Relaxed structures: P-3m1 Ta2C(0001) on P-62m Yb3Si5(10-10)

7 cells of Ta2C(0001) on 2 of Yb3Si5(10-10), with [1-540] along [1-213]; the film is strained by +2.3% and −3.6% in the plane and +0.7% along its normal. The learned potential PET-MAD placed the film on the substrate, for up to three pairs of terminations. DFT then relaxed up to 6 Å on each side of the interface, with the rest of the substrate held and the rest of the film rigid, and the same atoms of each slab alone.

The interface (21 C, 20 Si, 42 Ta and 12 Yb atoms), relaxed in r2SCAN+rVV10:
95
Lattice="4.1975 6.8519 0 -4.1975 6.8519 0 0 0 38.4" pbc="T T F"
Si -2.1 9.205 6.891
Si 2.098 9.205 6.891
Yb 0.002 4.482 7.032
Yb 0.002 11.335 7.032
Yb 0.002 1.076 8.849
Yb 0.002 7.928 8.849
Si -2.098 5.651 8.929
Si 2.1 5.651 8.929
Si -2.098 10.162 8.968
Si 2.099 10.162 8.968
Yb 0.001 4.519 11.011
Si -2.098 6.834 10.962
Si 2.099 6.834 10.962
Yb 0.001 11.371 11.011
Si -2.098 9.148 11.085
Si 2.099 9.148 11.085
Yb -0.006 1.039 12.817
Yb 0.002 7.907 12.803
Si -2.107 5.435 12.932
Si 2.105 5.43 12.921
Si -2.098 9.497 14.434
Si 2.106 9.534 14.456
Si -2.095 7.024 14.661
Si 2.077 6.977 14.684
Yb 0.004 4.767 15.013
Yb 0.006 11.633 15.195
Yb -0.041 1.323 16.229
Yb 0.023 8.302 16.221
Si 1.881 3.189 16.788
Si -2.022 3.422 16.878
Si 2.026 6.022 16.886
Si -1.792 6.309 16.897
Ta -0.251 3.218 18.839
Ta 0.26 6.188 18.849
Ta -2.719 5.156 18.924
Ta 3.279 7.087 18.933
Ta -2.105 8.116 18.852
Ta -1.486 11.094 18.927
Ta 0.951 9.127 18.955
C -0.92 4.851 20.125
C 2.711 8.775 20.149
C 1.511 2.905 20.154
C 2.07 5.847 20.201
C -3.301 6.815 20.158
C -0.313 7.795 20.152
C 0.283 10.715 20.188
Ta 0.283 1.604 21.388
Ta -2.102 3.555 21.416
Ta 0.866 4.54 21.386
Ta -1.522 6.494 21.389
Ta 1.474 7.474 21.414
Ta -0.927 9.419 21.407
Ta -0.311 12.363 21.43
Ta -0.38 3.276 23.84
Ta -2.778 5.234 23.84
Ta 0.22 6.213 23.84
Ta 3.218 7.192 23.84
Ta -2.179 8.171 23.84
Ta 0.82 9.149 23.84
Ta -1.579 11.107 23.84
C 1.417 2.952 25.106
C -0.981 4.91 25.106
C 2.017 5.889 25.106
C -3.38 6.868 25.106
C -0.382 7.847 25.106
C 2.617 8.825 25.106
C 0.218 10.783 25.106
Ta 0.219 1.65 26.371
Ta -2.18 3.608 26.371
Ta 0.818 4.586 26.371
Ta -1.58 6.544 26.371
Ta 1.418 7.523 26.371
Ta -0.981 9.481 26.371
Ta -0.381 12.417 26.371
Ta -0.418 3.303 28.788
Ta 2.58 4.282 28.788
Ta -2.817 5.261 28.788
Ta 0.181 6.239 28.788
Ta 3.179 7.218 28.788
Ta -2.217 8.197 28.788
Ta 0.781 9.176 28.788
C 1.375 2.983 30.053
C -1.023 4.94 30.053
C 1.975 5.919 30.053
C -3.422 6.898 30.053
C -0.424 7.877 30.053
C 2.575 8.856 30.053
C 0.176 10.813 30.053
Ta 0.179 1.678 31.33
Ta -2.22 3.636 31.33
Ta 0.779 4.615 31.33
Ta -1.62 6.573 31.33
Ta 1.378 7.551 31.33
Ta -1.02 9.509 31.33
Ta -0.421 12.446 31.33

The strained slab of P-3m1 Ta2C(0001) alone (21 C and 42 Ta atoms), relaxed in r2SCAN+rVV10:
63
Lattice="4.1975 6.8519 0 -4.1975 6.8519 0 0 0 25.6" pbc="T T F"
Ta -0.266 3.176 6.614
Ta -2.664 5.133 6.614
Ta 0.334 6.112 6.614
Ta 3.332 7.091 6.614
Ta -2.065 8.07 6.614
Ta 0.933 9.049 6.614
Ta -1.465 11.006 6.614
C 1.531 2.859 7.836
C -0.868 4.817 7.836
C 2.131 5.796 7.836
C -3.266 6.775 7.836
C -0.268 7.754 7.836
C 2.73 8.732 7.836
C 0.332 10.69 7.836
Ta 0.319 1.567 9.082
Ta -2.08 3.525 9.082
Ta 0.919 4.503 9.082
Ta -1.48 6.461 9.082
Ta 1.518 7.44 9.082
Ta -0.88 9.398 9.082
Ta -0.281 12.334 9.082
Ta -0.342 3.239 11.534
Ta -2.74 5.197 11.534
Ta 0.258 6.176 11.534
Ta 3.256 7.155 11.534
Ta -2.141 8.133 11.534
Ta 0.857 9.112 11.534
Ta -1.541 11.07 11.534
C 1.455 2.915 12.799
C -0.943 4.873 12.799
C 2.055 5.852 12.799
C -3.342 6.831 12.799
C -0.344 7.809 12.799
C 2.655 8.788 12.799
C 0.256 10.746 12.799
Ta 0.257 1.613 14.065
Ta -2.142 3.57 14.065
Ta 0.856 4.549 14.065
Ta -1.542 6.507 14.065
Ta 1.456 7.486 14.065
Ta -0.943 9.443 14.065
Ta -0.343 12.38 14.065
Ta -0.381 3.266 16.482
Ta -2.779 5.224 16.482
Ta 0.219 6.202 16.482
Ta 3.217 7.181 16.482
Ta -2.179 8.16 16.482
Ta 0.819 9.139 16.482
Ta -1.58 11.097 16.482
C 1.413 2.946 17.746
C -0.986 4.903 17.746
C 2.013 5.882 17.746
C -3.384 6.861 17.746
C -0.386 7.84 17.746
C 2.612 8.819 17.746
C 0.214 10.776 17.746
Ta 0.217 1.641 19.024
Ta -2.182 3.599 19.024
Ta 0.817 4.578 19.024
Ta -1.582 6.535 19.024
Ta 1.416 7.514 19.024
Ta -0.983 9.472 19.024
Ta -0.383 12.408 19.024

The interface (21 C, 20 Si, 42 Ta and 12 Yb atoms), relaxed in r2SCAN+rVV10:
95
Lattice="4.1975 6.8519 0 -4.1975 6.8519 0 0 0 38.4" pbc="T T F"
Yb 0.003 1.116 6.731
Yb 0.003 7.968 6.731
Si -2.098 5.687 6.794
Si 2.099 5.687 6.794
Si -2.095 10.211 6.759
Si 2.102 10.211 6.759
Yb 0.002 4.531 8.84
Si -2.098 6.84 8.829
Si 2.099 6.84 8.829
Yb 0.001 11.383 8.84
Si -2.096 9.181 8.863
Si 2.102 9.181 8.863
Yb 0 1.177 10.839
Si -2.098 5.618 10.845
Si 2.099 5.618 10.845
Yb 0 8.029 10.839
Si -2.081 9.371 12.537
Si 2.073 9.374 12.533
Si -2.092 7.009 12.741
Si 2.098 7.012 12.745
Yb 0.002 4.723 12.843
Yb -0.003 11.592 12.847
Si -2.104 3.468 14.699
Si 2.084 3.504 14.681
Si -2.068 5.896 14.792
Si 2.076 5.897 14.799
Yb 0 1.255 14.892
Yb -0.007 8.14 14.861
Yb -0.022 4.652 16.381
Yb 0.003 11.611 16.366
Si 1.915 9.3 16.872
Si -1.978 9.617 16.948
Ta -0.117 9.424 18.849
Ta 2.235 7.423 18.861
Ta -3.133 8.42 18.914
Ta -1.366 3.578 18.981
Ta 1.712 4.515 18.952
Ta -0.752 6.465 18.992
Ta 0.498 12.383 19.087
C -0.174 0.301 20.216
C 0.468 3.211 20.176
C 1.035 6.167 20.189
C -1.355 8.131 20.181
C 1.663 9.082 20.187
C -0.727 11.041 20.219
C -1.927 5.197 20.268
Ta -0.763 1.932 21.44
Ta 0.433 7.813 21.422
Ta -1.958 9.754 21.439
Ta -0.139 4.859 21.46
Ta 2.821 5.851 21.451
Ta -2.557 6.836 21.479
Ta 1.042 10.725 21.474
Ta 0.985 1.643 23.894
Ta -1.414 3.6 23.894
Ta 1.584 4.579 23.894
Ta -0.814 6.537 23.894
Ta 2.184 7.516 23.894
Ta -0.215 9.473 23.894
Ta 0.385 12.41 23.894
C 0.383 3.276 25.159
C -2.015 5.234 25.159
C 0.983 6.213 25.159
C 3.981 7.192 25.159
C -1.416 8.171 25.159
C 1.582 9.149 25.159
C -0.816 11.107 25.159
Ta -0.816 1.974 26.424
Ta -0.216 4.91 26.424
Ta 2.782 5.889 26.424
Ta -2.615 6.868 26.424
Ta 0.384 7.847 26.424
Ta -2.015 9.805 26.424
Ta 0.983 10.784 26.424
Ta 0.946 1.669 28.842
Ta -1.453 3.627 28.842
Ta 1.546 4.606 28.842
Ta -0.853 6.564 28.842
Ta 2.145 7.542 28.842
Ta -0.254 9.5 28.842
Ta 0.346 12.437 28.842
C 0.341 3.307 30.106
C -2.058 5.264 30.106
C 0.941 6.243 30.106
C 3.939 7.222 30.106
C -1.458 8.201 30.106
C 1.54 9.18 30.106
C -0.858 11.138 30.106
Ta -0.855 2.002 31.384
Ta -0.256 4.939 31.384
Ta 2.743 5.918 31.384
Ta -2.654 6.897 31.384
Ta 0.344 7.875 31.384
Ta -2.055 9.833 31.384
Ta 0.944 10.812 31.384
